Relaxed point defects in ZrSe3 (P21/m)

Each is one defect in a periodic cell, named by the atoms that it adds and removes. Nearby atoms may have rearranged, and its site needn't be the most stable one. Unless it was free, the lattice is the bulk crystal's, which may come from another functional.

Zr in place of one Se atom (Se35Zr13, charge -1, atomic moments summing to 2 μB), loosely relaxed in r2SCAN+rVV10:
48
Lattice="4.1934 0 9.4093 10.8755 0 -0.0054 0 11.2872 0" pbc="T T T"
Zr 6.378 0.933 0.05
Se 1.982 2.806 1.549
Se 10.388 2.821 1.533
Se 1.922 6.58 1.52
Se 7.279 6.578 1.499
Se 10.386 10.347 1.534
Se 4.858 10.382 1.549
Se 4.859 2.773 1.551
Se 7.556 2.822 1.593
Se 4.918 6.58 1.61
Se 10.427 6.583 1.553
Se 7.558 10.33 1.59
Se 1.981 10.359 1.553
Zr 11.602 0.941 3.122
Zr 11.623 4.666 3.147
Zr 11.622 8.497 3.145
Zr 6.182 0.936 3.218
Zr 6.145 4.653 3.177
Zr 6.145 8.51 3.182
Se 8.889 0.936 4.14
Se 8.873 4.769 4.09
Se 8.866 8.393 4.1
Se 3.433 4.627 4.228
Se 3.435 8.526 4.228
Se 3.393 0.932 4.251
Se 6.153 6.578 5.148
Se 11.586 6.587 5.136
Se 6.164 2.823 5.201
Se 11.549 2.813 5.16
Se 6.164 10.342 5.203
Se 11.546 10.359 5.158
Zr 8.851 2.911 6.005
Zr 8.849 10.267 6.015
Zr 3.418 6.577 6.129
Zr 8.87 6.582 6.129
Zr 3.36 2.721 6.321
Zr 3.36 10.434 6.323
Se 4.777 0.936 7.659
Se 10.069 4.642 7.733
Se 10.064 8.524 7.742
Se 8.449 0.947 7.782
Se 12.543 0.935 7.763
Se 4.611 4.707 7.777
Se 7.695 4.689 7.766
Se 4.61 8.452 7.779
Se 7.691 8.474 7.762
Se 13.118 4.734 7.856
Se 13.117 8.42 7.852

Zr in place of one Se atom (Se35Zr13, charge -3, atomic moments summing to 0.7 μB), loosely relaxed in r2SCAN+rVV10:
48
Lattice="4.1934 0 9.4093 10.8755 0 -0.0054 0 11.2872 0" pbc="T T T"
Zr 6.363 0.934 0.148
Se 2.009 2.814 1.55
Se 10.383 2.826 1.544
Se 1.932 6.585 1.509
Se 7.283 6.576 1.47
Se 10.431 6.585 1.549
Se 10.388 10.339 1.542
Se 4.778 2.714 1.591
Se 4.916 6.576 1.591
Se 2.019 10.365 1.553
Se 4.772 10.426 1.596
Se 7.625 10.382 1.642
Se 7.631 2.774 1.653
Zr 11.609 0.94 3.077
Zr 6.145 4.582 3.102
Zr 11.629 4.642 3.129
Zr 11.634 8.528 3.123
Zr 6.15 8.58 3.108
Zr 6.178 0.934 3.23
Se 8.879 4.761 4.091
Se 8.873 8.4 4.093
Se 8.899 0.933 4.162
Se 3.427 4.615 4.241
Se 3.429 8.537 4.242
Se 3.382 0.932 4.282
Se 6.152 6.576 5.076
Se 11.586 6.593 5.118
Se 6.169 2.835 5.203
Se 11.551 2.809 5.154
Se 6.164 10.327 5.206
Se 11.546 10.368 5.154
Zr 8.856 2.905 6.01
Zr 8.842 10.263 6.015
Zr 3.42 6.578 6.117
Zr 8.863 6.586 6.11
Zr 3.354 2.704 6.345
Zr 3.342 10.453 6.348
Se 4.8 0.937 7.665
Se 7.678 4.69 7.744
Se 10.071 4.66 7.726
Se 7.668 8.46 7.746
Se 10.061 8.521 7.739
Se 8.479 0.94 7.778
Se 12.538 0.937 7.788
Se 4.61 4.716 7.784
Se 13.102 4.73 7.847
Se 13.093 8.406 7.838
Se 4.606 8.461 7.782

Se in place of one Zr atom (Se37Zr11, charge +2), loosely relaxed in r2SCAN+rVV10:
48
Lattice="4.1934 0 9.4093 10.8755 0 -0.0054 0 11.2872 0" pbc="T T T"
Se 1.934 3.445 1.299
Se 1.825 6.593 1.32
Se 1.945 9.732 1.302
Se 7.335 2.832 1.523
Se 7.304 6.58 1.494
Se 7.339 10.336 1.524
Se 4.96 2.848 1.562
Se 10.582 2.913 1.619
Se 4.942 6.585 1.64
Se 4.963 10.321 1.566
Se 10.591 10.26 1.627
Se 10.4 6.588 1.665
Zr 6.104 0.943 3.101
Zr 6.181 4.699 3.197
Zr 6.186 8.468 3.194
Zr 11.632 4.712 3.317
Zr 11.64 8.455 3.317
Se 11.359 0.947 3.727
Se 3.424 0.94 4.162
Se 8.872 0.935 4.246
Se 3.456 4.7 4.201
Se 8.907 4.67 4.197
Se 3.453 8.465 4.195
Se 8.904 8.485 4.196
Se 6.195 2.79 5.161
Se 6.188 6.585 5.181
Se 6.208 10.382 5.156
Se 11.601 2.816 5.344
Se 11.621 6.589 5.266
Se 11.602 10.359 5.333
Zr 3.502 2.778 6.175
Zr 8.849 2.838 6.247
Zr 3.467 6.586 6.176
Zr 8.887 6.585 6.156
Zr 8.858 10.322 6.243
Zr 3.507 10.375 6.171
Se 4.681 8.458 7.729
Se 4.708 0.935 7.804
Se 10.068 0.936 7.837
Se 4.643 4.699 7.773
Se 7.69 4.74 7.795
Se 10.066 4.718 7.832
Se 13.147 4.672 7.797
Se 7.72 8.434 7.831
Se 10.095 8.439 7.808
Se 13.185 8.495 7.843
Se 7.701 0.937 7.886
Se 13.219 0.936 7.873

Se in place of one Zr atom (Se37Zr11, charge -2), loosely relaxed in r2SCAN+rVV10:
48
Lattice="4.1934 0 9.4093 10.8755 0 -0.0054 0 11.2872 0" pbc="T T T"
Se 2.055 9.874 1.249
Se 10.19 3.328 1.326
Se 1.872 6.369 1.533
Se 7.345 6.533 1.538
Se 1.549 2.638 1.648
Se 4.923 2.848 1.633
Se 7.346 2.764 1.581
Se 4.971 6.615 1.598
Se 10.423 6.803 1.597
Se 7.398 10.311 1.597
Se 4.977 10.38 1.616
Se 10.705 10.519 1.684
Zr 6.159 4.681 3.201
Zr 11.509 4.69 3.197
Zr 6.197 8.475 3.203
Zr 11.713 8.505 3.196
Zr 6.174 0.938 3.27
Se 11.621 0.973 3.47
Se 3.447 4.672 4.165
Se 8.864 4.698 4.207
Se 3.479 8.478 4.194
Se 8.906 8.486 4.185
Se 3.654 0.942 4.289
Se 8.701 0.932 4.303
Se 11.658 2.807 5.232
Se 6.193 2.882 5.242
Se 6.18 6.583 5.178
Se 11.615 6.594 5.182
Se 6.17 10.276 5.24
Se 11.575 10.357 5.246
Zr 3.451 6.573 6.138
Zr 3.531 2.809 6.189
Zr 8.858 2.798 6.198
Zr 8.904 6.592 6.159
Zr 8.833 10.35 6.203
Zr 3.483 10.383 6.187
Se 4.7 4.724 7.741
Se 13.151 4.699 7.75
Se 4.706 0.925 7.846
Se 10.08 0.931 7.79
Se 7.714 4.734 7.835
Se 10.127 4.696 7.764
Se 4.655 8.421 7.751
Se 7.714 8.423 7.823
Se 10.091 8.463 7.802
Se 13.16 8.469 7.825
Se 7.709 0.955 7.936
Se 13.212 0.962 7.874

Se in place of one Zr atom (Se37Zr11, charge +1, atomic moments summing to 0.7 μB), loosely relaxed in r2SCAN+rVV10:
48
Lattice="4.1934 0 9.4093 10.8755 0 -0.0054 0 11.2872 0" pbc="T T T"
Se 1.888 3.099 1.375
Se 1.914 10.068 1.392
Se 7.322 2.837 1.516
Se 1.932 6.575 1.534
Se 7.333 10.324 1.529
Se 4.944 2.851 1.6
Se 5.007 6.589 1.585
Se 7.378 6.577 1.564
Se 10.448 6.589 1.558
Se 4.952 10.326 1.595
Se 10.476 2.781 1.656
Se 10.496 10.389 1.658
Zr 6.1 0.942 3.131
Zr 6.193 4.711 3.213
Zr 11.636 4.708 3.207
Zr 6.198 8.458 3.212
Zr 11.65 8.457 3.206
Se 11.16 0.931 3.571
Se 3.48 0.941 4.167
Se 3.471 4.694 4.187
Se 8.907 4.679 4.194
Se 3.472 8.47 4.185
Se 8.907 8.485 4.197
Se 8.795 0.94 4.293
Se 6.22 2.805 5.178
Se 6.19 6.585 5.206
Se 11.628 6.585 5.201
Se 6.222 10.368 5.18
Se 11.592 2.831 5.263
Se 11.591 10.339 5.259
Zr 3.5 10.382 6.149
Zr 3.501 2.782 6.153
Zr 3.469 6.586 6.164
Zr 8.896 6.583 6.156
Zr 8.889 2.865 6.263
Zr 8.885 10.3 6.263
Se 4.688 0.938 7.809
Se 10.09 0.933 7.839
Se 13.195 0.941 7.822
Se 4.655 4.695 7.782
Se 7.72 4.743 7.848
Se 10.099 4.738 7.828
Se 13.16 4.674 7.796
Se 10.106 8.421 7.818
Se 4.669 8.464 7.756
Se 13.173 8.494 7.813
Se 7.72 0.947 7.871
Se 7.728 8.438 7.865

Se in place of one Zr atom (Se37Zr11, charge -1, atomic moments summing to 0.7 μB), loosely relaxed in r2SCAN+rVV10:
48
Lattice="4.1934 0 9.4093 10.8755 0 -0.0054 0 11.2872 0" pbc="T T T"
Se 10.262 3.24 1.347
Se 2.026 9.923 1.261
Se 1.881 6.391 1.541
Se 4.945 2.848 1.613
Se 7.361 2.774 1.579
Se 7.345 6.546 1.55
Se 4.972 6.617 1.606
Se 10.421 6.766 1.601
Se 7.388 10.317 1.581
Se 4.975 10.375 1.604
Se 1.635 2.615 1.679
Se 10.671 10.536 1.698
Zr 6.174 0.938 3.225
Zr 6.167 4.687 3.205
Zr 11.534 4.682 3.189
Zr 6.192 8.479 3.206
Zr 11.699 8.495 3.179
Se 11.608 0.939 3.531
Se 3.445 4.682 4.177
Se 8.87 4.696 4.197
Se 3.476 8.477 4.184
Se 8.904 8.485 4.194
Se 3.581 0.934 4.262
Se 8.762 0.938 4.262
Se 6.183 2.852 5.22
Se 6.178 6.585 5.185
Se 11.614 6.59 5.174
Se 6.171 10.319 5.222
Se 11.629 2.835 5.262
Se 11.602 10.331 5.271
Zr 3.452 6.589 6.139
Zr 3.503 2.817 6.182
Zr 8.861 2.803 6.188
Zr 8.895 6.585 6.156
Zr 3.483 10.361 6.189
Zr 8.842 10.361 6.196
Se 4.687 0.933 7.821
Se 10.076 0.934 7.799
Se 4.668 4.719 7.76
Se 7.733 4.721 7.846
Se 10.108 4.692 7.771
Se 13.171 4.723 7.798
Se 4.651 8.432 7.776
Se 7.708 8.448 7.814
Se 10.085 8.461 7.79
Se 13.151 8.473 7.816
Se 7.706 0.962 7.91
Se 13.194 0.953 7.85
